Relaxed point defects in TaC (Fm-3m)

Each is one defect in a periodic cell, named by the atoms that it adds and removes. Nearby atoms may have rearranged, and its site needn't be the most stable one. Unless it was free, the lattice is the bulk crystal's, which may come from another functional.

One interstitial H atom (C16HTa16), relaxed in r2SCAN with the lattice free:
33
Lattice="4.4942 -4.4782 -4.4782 4.4623 4.4623 4.4623 4.4782 -4.4942 4.4782" pbc="T T T"
C 6.733 -6.714 -2.227
C 4.486 -4.467 -2.227
Ta 6.735 -4.464 -2.164
C 2.243 -2.212 -2.212
Ta 4.45 -2.228 -2.228
C 6.723 -2.246 -2.246
H 1.623 -0.605 -0.605
C 8.964 -6.721 0.011
C 6.73 -4.47 -0.015
C 4.479 -2.236 0.011
Ta 6.696 -2.233 -0.015
C 2.268 0.04 0.04
Ta 4.542 0.014 0.014
C 6.691 0.008 0.008
Ta 8.79 0.049 0.049
Ta 6.77 -4.429 2.084
C 8.957 -4.483 2.242
Ta 11.174 -4.509 2.245
C 6.717 -2.243 2.242
Ta 8.956 -2.243 2.206
C 4.46 0.001 2.232
Ta 6.691 -0.026 2.245
C 4.494 -4.479 2.266
Ta 4.478 -2.272 2.25
Ta 4.499 2.271 2.271
C 8.938 -2.262 4.479
Ta 6.72 -2.18 4.492
Ta 11.169 -2.249 4.452
Ta 4.472 -0.026 4.464
C 6.714 -0.031 4.486
Ta 8.951 -0.03 4.452
Ta 6.755 2.069 4.527
C 4.478 2.251 4.477
